Relaxed structures from a DFT study of Si2 adsorbed on Si-terminated C54-TiSi2(111)

They can include metastable forms and reference structures, such as a clean host or a free molecule. Learned potentials proposed many of the starting structures, and made any amorphous part.

A slab (Si50Ti24), relaxed in rev-vdW-DF2 with the first 30 atoms held:
74
Lattice="11.8869 0 0 -3.2621 11.4608 0 0 0 20" pbc="T T F"
Si 0.07 2.651 6
Si 6.014 2.651 6
Si 2.945 6.471 6
Si 8.889 6.471 6
Si -0.123 10.292 6
Si 5.82 10.292 6
Si 3.042 1.896 6.934
Si 8.986 1.896 6.934
Si -0.026 5.716 6.934
Si 5.917 5.716 6.934
Si 2.849 9.536 6.934
Si 8.792 9.536 6.934
Ti 5.072 0.384 7.256
Ti 11.016 0.384 7.256
Ti 2.004 4.204 7.256
Ti 7.947 4.204 7.256
Ti -1.065 8.024 7.256
Ti 4.879 8.024 7.256
Ti -0.968 3.448 8.19
Ti 4.975 3.448 8.19
Ti 1.907 7.269 8.19
Ti 7.85 7.269 8.19
Ti -1.162 11.089 8.19
Ti 4.782 11.089 8.19
Si 1.062 1.936 8.512
Si 7.005 1.936 8.512
Si 3.937 5.757 8.512
Si 9.88 5.757 8.512
Si 0.868 9.577 8.512
Si 6.812 9.577 8.512
Si 3.996 1.212 9.454
Si 9.934 1.202 9.452
Si 0.924 5.025 9.453
Si 6.884 5.027 9.455
Si -2.146 8.861 9.455
Si 3.798 8.854 9.473
Si 8.858 3.439 9.726
Si 2.919 3.454 9.717
Si -0.158 7.288 9.732
Si 5.805 7.264 9.735
Si 8.668 11.096 9.709
Si 2.73 11.089 9.754
Si -0.062 2.686 10.543
Si 5.894 2.693 10.541
Si 2.832 6.539 10.538
Si 8.767 6.524 10.547
Si 5.702 10.328 10.511
Si -0.233 10.355 10.61
Ti 1.973 1.201 11.099
Ti 7.944 1.182 11.14
Ti -1.099 4.977 11.098
Ti 4.877 5.007 11.122
Ti 7.749 8.829 11.129
Ti 1.797 8.815 11.196
Ti 10.906 0.445 11.87
Ti 4.939 0.47 11.889
Ti 1.883 4.236 11.895
Ti 7.818 4.263 11.891
Ti -1.199 8.075 11.94
Ti 4.747 8.079 11.907
Si 3.829 2.733 12.231
Si 0.753 6.477 12.165
Si 9.777 2.74 12.253
Si 6.694 6.553 12.27
Si -2.258 10.399 12.251
Si 3.579 10.415 12.425
Si 5.97 10.285 12.849
Si 0.222 2.616 12.91
Si 6.162 2.629 12.905
Si 3.202 6.214 12.909
Si 9.036 6.399 12.908
Si 0.045 10.326 13.042
Si 2.938 8.492 13.786
Si 0.641 8.185 13.866

A slab (Si50Ti24), relaxed in rev-vdW-DF2 with the first 30 atoms held:
74
Lattice="11.8869 0 0 -3.2621 11.4608 0 0 0 20" pbc="T T F"
Si 0.07 2.651 6
Si 6.014 2.651 6
Si 2.945 6.471 6
Si 8.889 6.471 6
Si -0.123 10.292 6
Si 5.82 10.292 6
Si 3.042 1.896 6.934
Si 8.986 1.896 6.934
Si -0.026 5.716 6.934
Si 5.917 5.716 6.934
Si 2.849 9.536 6.934
Si 8.792 9.536 6.934
Ti 5.072 0.384 7.256
Ti 11.016 0.384 7.256
Ti 2.004 4.204 7.256
Ti 7.947 4.204 7.256
Ti -1.065 8.024 7.256
Ti 4.879 8.024 7.256
Ti -0.968 3.448 8.19
Ti 4.975 3.448 8.19
Ti 1.907 7.269 8.19
Ti 7.85 7.269 8.19
Ti -1.162 11.089 8.19
Ti 4.782 11.089 8.19
Si 1.062 1.936 8.512
Si 7.005 1.936 8.512
Si 3.937 5.757 8.512
Si 9.88 5.757 8.512
Si 0.868 9.577 8.512
Si 6.812 9.577 8.512
Si 3.995 1.222 9.446
Si 3.782 8.853 9.448
Si 9.929 1.224 9.454
Si 0.929 5.029 9.454
Si 6.866 5.041 9.457
Si -2.131 8.857 9.471
Si 2.913 3.458 9.719
Si 8.86 3.457 9.733
Si -0.138 7.27 9.74
Si 5.773 7.3 9.72
Si 2.724 11.109 9.716
Si 8.644 11.093 9.71
Si -0.051 2.699 10.54
Si 5.893 2.695 10.543
Si 2.808 6.513 10.541
Si -0.173 10.381 10.518
Si 8.813 6.53 10.585
Si 5.696 10.343 10.555
Ti 1.998 1.195 11.127
Ti 7.931 1.188 11.136
Ti -1.061 4.992 11.139
Ti 4.838 4.986 11.097
Ti 1.786 8.809 11.122
Ti 7.745 8.827 11.212
Ti 4.934 0.46 11.88
Ti 10.893 0.461 11.91
Ti 1.868 4.259 11.888
Ti 7.832 4.261 11.893
Ti -1.17 8.076 11.905
Ti 4.732 8.088 11.956
Si 6.677 6.488 12.071
Si -2.232 10.396 12.128
Si 3.6 10.39 12.215
Si 3.821 2.75 12.259
Si 9.761 2.751 12.276
Si 0.748 6.543 12.292
Si 0.209 2.62 12.9
Si 6.156 2.634 12.903
Si 3.088 6.392 12.903
Si 0.08 10.209 12.888
Si 5.897 10.27 12.915
Si 8.92 6.569 13.027
Si 6.806 8.101 13.821
Si 8.088 10.082 13.873

A slab (Si50Ti24), relaxed in rev-vdW-DF2 with the first 30 atoms held:
74
Lattice="11.8869 0 0 -3.2621 11.4608 0 0 0 20" pbc="T T F"
Si 0.07 2.651 6
Si 6.014 2.651 6
Si 2.945 6.471 6
Si 8.889 6.471 6
Si -0.123 10.292 6
Si 5.82 10.292 6
Si 3.042 1.896 6.934
Si 8.986 1.896 6.934
Si -0.026 5.716 6.934
Si 5.917 5.716 6.934
Si 2.849 9.536 6.934
Si 8.792 9.536 6.934
Ti 5.072 0.384 7.256
Ti 11.016 0.384 7.256
Ti 2.004 4.204 7.256
Ti 7.947 4.204 7.256
Ti -1.065 8.024 7.256
Ti 4.879 8.024 7.256
Ti -0.968 3.448 8.19
Ti 4.975 3.448 8.19
Ti 1.907 7.269 8.19
Ti 7.85 7.269 8.19
Ti -1.162 11.089 8.19
Ti 4.782 11.089 8.19
Si 1.062 1.936 8.512
Si 7.005 1.936 8.512
Si 3.937 5.757 8.512
Si 9.88 5.757 8.512
Si 0.868 9.577 8.512
Si 6.812 9.577 8.512
Si 9.939 1.221 9.446
Si -2.162 8.853 9.448
Si 3.985 1.224 9.454
Si 0.922 5.041 9.456
Si 6.873 5.029 9.453
Si 3.813 8.857 9.47
Si 2.917 3.458 9.733
Si 8.857 3.457 9.72
Si -0.17 7.302 9.72
Si 5.806 7.27 9.74
Si 2.701 11.094 9.711
Si 8.668 11.11 9.716
Si -0.05 2.695 10.542
Si 5.893 2.699 10.539
Si 8.751 6.514 10.541
Si 5.77 10.381 10.518
Si 2.871 6.53 10.586
Si -0.247 10.344 10.556
Ti 1.988 1.189 11.136
Ti 7.941 1.194 11.127
Ti -1.106 4.985 11.097
Ti 4.883 4.992 11.139
Ti 7.73 8.81 11.123
Ti 1.802 8.828 11.211
Ti 4.95 0.462 11.909
Ti 10.877 0.461 11.879
Ti 1.888 4.262 11.893
Ti 7.811 4.259 11.887
Ti 4.773 8.076 11.905
Ti -1.211 8.088 11.957
Si 0.732 6.488 12.068
Si 3.713 10.395 12.127
Si -2.342 10.391 12.213
Si 3.817 2.752 12.278
Si 9.763 2.75 12.26
Si 6.691 6.544 12.292
Si 0.212 2.635 12.902
Si 6.152 2.621 12.899
Si 9.03 6.392 12.903
Si 6.026 10.208 12.889
Si -0.045 10.27 12.917
Si 2.973 6.573 13.027
Si 0.865 8.099 13.82
Si 2.146 10.082 13.87

A slab (Si50Ti24), relaxed in rev-vdW-DF2 with the first 30 atoms held:
74
Lattice="11.8869 0 0 -3.2621 11.4608 0 0 0 20" pbc="T T F"
Si 0.07 2.651 6
Si 6.014 2.651 6
Si 2.945 6.471 6
Si 8.889 6.471 6
Si -0.123 10.292 6
Si 5.82 10.292 6
Si 3.042 1.896 6.934
Si 8.986 1.896 6.934
Si -0.026 5.716 6.934
Si 5.917 5.716 6.934
Si 2.849 9.536 6.934
Si 8.792 9.536 6.934
Ti 5.072 0.384 7.256
Ti 11.016 0.384 7.256
Ti 2.004 4.204 7.256
Ti 7.947 4.204 7.256
Ti -1.065 8.024 7.256
Ti 4.879 8.024 7.256
Ti -0.968 3.448 8.19
Ti 4.975 3.448 8.19
Ti 1.907 7.269 8.19
Ti 7.85 7.269 8.19
Ti -1.162 11.089 8.19
Ti 4.782 11.089 8.19
Si 1.062 1.936 8.512
Si 7.005 1.936 8.512
Si 3.937 5.757 8.512
Si 9.88 5.757 8.512
Si 0.868 9.577 8.512
Si 6.812 9.577 8.512
Si -2.141 8.85 9.441
Si 3.812 8.834 9.448
Si 4.013 1.215 9.462
Si 9.931 1.225 9.459
Si 0.925 5.025 9.454
Si 6.868 5.022 9.452
Si 2.925 3.452 9.744
Si 8.868 3.468 9.719
Si -0.15 7.271 9.745
Si 5.787 7.255 9.719
Si 2.743 11.086 9.72
Si 8.625 11.106 9.659
Si 5.894 2.706 10.533
Si 2.818 6.495 10.54
Si -0.048 2.718 10.637
Si 8.765 6.518 10.552
Si -0.128 10.343 10.61
Si 5.694 10.353 10.604
Ti 2.001 1.176 11.121
Ti 7.931 1.199 11.119
Ti -1.086 5.027 11.083
Ti 4.873 5 11.132
Ti 1.845 8.787 11.135
Ti 7.716 8.799 11.087
Ti 4.982 0.437 11.892
Ti 10.897 0.421 11.904
Ti 1.848 4.245 11.914
Ti 7.85 4.24 11.902
Ti -1.194 8.087 11.93
Ti 4.757 8.059 11.892
Si -2.267 10.348 11.876
Si 9.891 2.752 12.248
Si 6.739 6.541 12.234
Si 3.693 10.381 12.216
Si 3.81 2.733 12.29
Si 0.752 6.564 12.284
Si 6.152 2.61 12.886
Si 3.092 6.41 12.897
Si 9.097 6.366 12.912
Si 6.058 10.104 12.983
Si 0.362 2.483 13.098
Si -0.163 10.656 13.096
Si 8.261 9.762 13.85
Si 1.023 0.324 13.894
